Relaxed structures: Pm-3n Mo3Ge(111) on Pmn21 WTe2(001)

1 cell of Mo3Ge(111) on 2 of WTe2(001), with [1-10] along [100]; the film is strained by +4.0% and +0.3% in the plane and −1.5% along its normal. The learned potential PET-MAD placed the film on the substrate, for up to three pairs of terminations. DFT then relaxed up to 6 Å on each side of the interface, with the rest of the substrate held and the rest of the film rigid, and the same atoms of each slab alone.

The interface (9 Ge, 27 Mo, 16 Te and 8 W atoms), relaxed in r2SCAN+rVV10:
60
Lattice="-6.9933 0 0 -3.4966 -6.2794 0 0 0 38.4" pbc="T T F"
Te -8.733 -4.402 6.875
Te -5.237 -4.402 6.875
Te -6.99 -1.291 7.482
Te -3.493 -1.291 7.482
W -6.987 -3.774 8.85
W -3.49 -3.774 8.85
W -8.743 -6.007 9.061
W -5.247 -6.007 9.061
Te -5.249 -2.216 10.417
Te -1.752 -2.216 10.417
Te -6.993 -5.384 11.038
Te -3.497 -5.384 11.038
Te -6.924 -2.78 14.098
Te -3.381 -2.841 14.117
Te -5.161 -5.889 14.655
Te -8.677 -6.02 14.801
W -8.608 -3.462 16.1
W -5.202 -3.37 16.073
W -3.244 -1.19 16.248
W -7.113 -1.213 16.302
Te -6.838 -5.033 17.61
Te -3.435 -4.988 17.655
Te -5.132 -1.652 18.164
Te -1.844 -1.955 18.38
Mo -8.463 -4.722 19.841
Mo -0.297 -0.337 19.942
Mo -4.189 -3.533 19.961
Ge -6.662 -2.946 20.665
Mo -5.694 -5.565 21.194
Mo -2.371 -2.369 21.18
Mo -4.875 -0.619 21.18
Ge -3.135 -4.951 21.998
Mo -7.494 -4.442 22.646
Mo -4.9 -2.815 22.641
Mo -7.51 -1.326 22.64
Ge -3.141 -0.779 23.281
Mo -4.912 -4.945 24.006
Mo -2.267 -3.369 24.032
Mo -5.768 -0.257 24.017
Ge -6.642 -2.857 24.744
Mo -7.518 -5.468 25.409
Mo -4.021 -2.323 25.412
Mo -1.395 -0.752 25.409
Ge -3.146 -4.94 26.111
Mo -5.753 -4.422 26.813
Mo -8.413 -2.85 26.808
Mo -5.766 -1.248 26.811
Ge -3.142 -0.747 27.546
Mo -8.4 -4.911 28.213
Mo -4.022 -3.377 28.213
Mo -0.511 -0.211 28.217
Ge -6.64 -2.828 28.782
Mo -2.193 -2.316 29.648
Mo -4.933 -0.795 29.639
Mo -5.81 -5.373 29.653
Ge -3.149 -4.921 30.315
Mo -7.547 -4.263 30.834
Mo -4.955 -2.898 30.813
Mo -7.397 -1.282 30.826
Ge -3.132 -0.736 31.56

The strained slab of Pm-3n Mo3Ge(111) alone (9 Ge and 27 Mo atoms), relaxed in r2SCAN+rVV10:
36
Lattice="-6.9933 0 0 -3.4966 -6.2794 0 0 0 25.6" pbc="T T F"
Mo -8.306 -4.878 7.071
Mo -3.972 -3.663 7.052
Mo -7.165 -0.377 7.055
Ge -6.5 -2.932 7.408
Mo -5.514 -5.61 8.131
Mo -2.221 -2.475 8.119
Mo -4.731 -0.75 8.135
Ge -2.99 -5.043 9.08
Mo -7.333 -4.471 9.584
Mo -4.776 -2.935 9.598
Mo -7.357 -1.416 9.592
Ge -2.991 -0.839 10.242
Mo -4.772 -5.014 11.026
Mo -2.097 -3.43 11.015
Mo -5.614 -0.358 11.014
Ge -6.49 -2.932 11.723
Mo -7.365 -5.55 12.388
Mo -3.867 -2.405 12.391
Mo -1.241 -0.834 12.388
Ge -2.992 -5.022 13.09
Mo -5.6 -4.504 13.792
Mo -8.26 -2.931 13.788
Mo -5.613 -1.33 13.79
Ge -2.989 -0.829 14.525
Mo -8.247 -4.992 15.192
Mo -3.869 -3.458 15.193
Mo -0.357 -0.292 15.196
Ge -6.487 -2.91 15.761
Mo -5.657 -5.454 16.632
Mo -2.04 -2.398 16.628
Mo -4.78 -0.877 16.618
Ge -2.996 -5.003 17.294
Mo -7.393 -4.345 17.813
Mo -4.801 -2.98 17.792
Mo -7.244 -1.364 17.805
Ge -2.978 -0.817 18.539

The interface (9 Ge, 27 Mo, 16 Te and 8 W atoms), relaxed in r2SCAN+rVV10:
60
Lattice="-6.9933 0 0 -3.4966 -6.2794 0 0 0 38.4" pbc="T T F"
Te -8.733 -4.402 6.901
Te -5.237 -4.402 6.901
Te -6.99 -1.291 7.509
Te -3.493 -1.291 7.509
W -6.987 -3.774 8.877
W -3.49 -3.774 8.877
W -8.743 -6.007 9.088
W -5.247 -6.007 9.088
Te -5.249 -2.216 10.443
Te -1.752 -2.216 10.443
Te -6.993 -5.384 11.065
Te -3.497 -5.384 11.065
Te -3.471 -2.714 14.057
Te -6.975 -2.884 14.278
Te -5.153 -5.911 14.746
Te -8.79 -5.913 14.765
W -5.018 -3.446 16.135
W -1.932 -3.449 16.142
W -3.467 -1.168 16.285
W -6.998 -1.23 16.376
Te -6.981 -4.934 17.472
Te -3.524 -5 17.847
Te -5.187 -1.792 18.258
Te -1.762 -1.847 18.285
Ge -6.906 -4.787 20.178
Mo -4.051 -4.34 20.707
Mo -1.669 -2.67 20.881
Mo -4.416 -1.464 20.873
Ge -6.948 -0.636 21.335
Mo -8.713 -4.828 22.07
Mo -5.934 -3.311 22.082
Mo -2.62 -0.19 22.052
Ge -3.39 -2.786 22.904
Mo -4.286 -5.39 23.471
Mo -7.769 -2.224 23.482
Mo -5.197 -0.714 23.491
Ge -6.919 -4.871 24.146
Mo -2.543 -4.355 24.913
Mo -5.172 -2.763 24.925
Mo -2.526 -1.19 24.905
Ge -6.906 -0.675 25.592
Mo -5.156 -4.856 26.291
Mo -7.783 -3.292 26.292
Mo -4.285 -0.148 26.294
Ge -3.41 -2.765 26.994
Mo -9.512 -5.343 27.685
Mo -6.018 -2.264 27.688
Mo -1.696 -0.667 27.679
Ge -6.901 -4.856 28.429
Mo -4.284 -4.31 29.111
Mo -1.67 -2.747 29.105
Mo -4.279 -1.197 29.109
Ge -6.905 -0.647 29.579
Mo -8.677 -4.895 30.507
Mo -6.081 -3.215 30.519
Mo -2.465 -0.13 30.52
Ge -3.411 -2.75 31.236
Mo -4.084 -5.4 31.624
Mo -7.824 -2.003 31.629
Mo -5.278 -0.79 31.61

The strained slab of Pm-3n Mo3Ge(111) alone (9 Ge and 27 Mo atoms), relaxed in r2SCAN+rVV10:
36
Lattice="-6.9933 0 0 -3.4966 -6.2794 0 0 0 25.6" pbc="T T F"
Ge -6.864 -5.016 7.024
Mo -4.159 -4.547 7.786
Mo -1.63 -2.875 7.801
Mo -4.343 -1.477 7.795
Ge -6.9 -0.834 8.272
Mo -8.646 -4.947 8.98
Mo -5.909 -3.499 8.987
Mo -2.589 -0.398 8.95
Ge -3.377 -2.945 9.797
Mo -4.247 -5.576 10.401
Mo -7.751 -2.383 10.397
Mo -5.16 -0.868 10.398
Ge -6.884 -5.035 11.073
Mo -9.511 -4.529 11.816
Mo -5.15 -2.925 11.822
Mo -2.503 -1.353 11.812
Ge -6.882 -0.838 12.506
Mo -5.131 -5.02 13.205
Mo -7.758 -3.456 13.205
Mo -4.261 -0.311 13.208
Ge -3.386 -2.928 13.907
Mo -9.488 -5.506 14.598
Mo -5.993 -2.428 14.602
Mo -1.672 -0.83 14.593
Ge -6.877 -5.019 15.343
Mo -4.26 -4.473 16.025
Mo -1.645 -2.91 16.018
Mo -4.255 -1.36 16.022
Ge -6.881 -0.811 16.493
Mo -8.653 -5.058 17.42
Mo -6.057 -3.379 17.432
Mo -2.441 -0.293 17.434
Ge -3.387 -2.913 18.15
Mo -4.059 -5.563 18.538
Mo -7.799 -2.166 18.543
Mo -5.254 -0.953 18.523
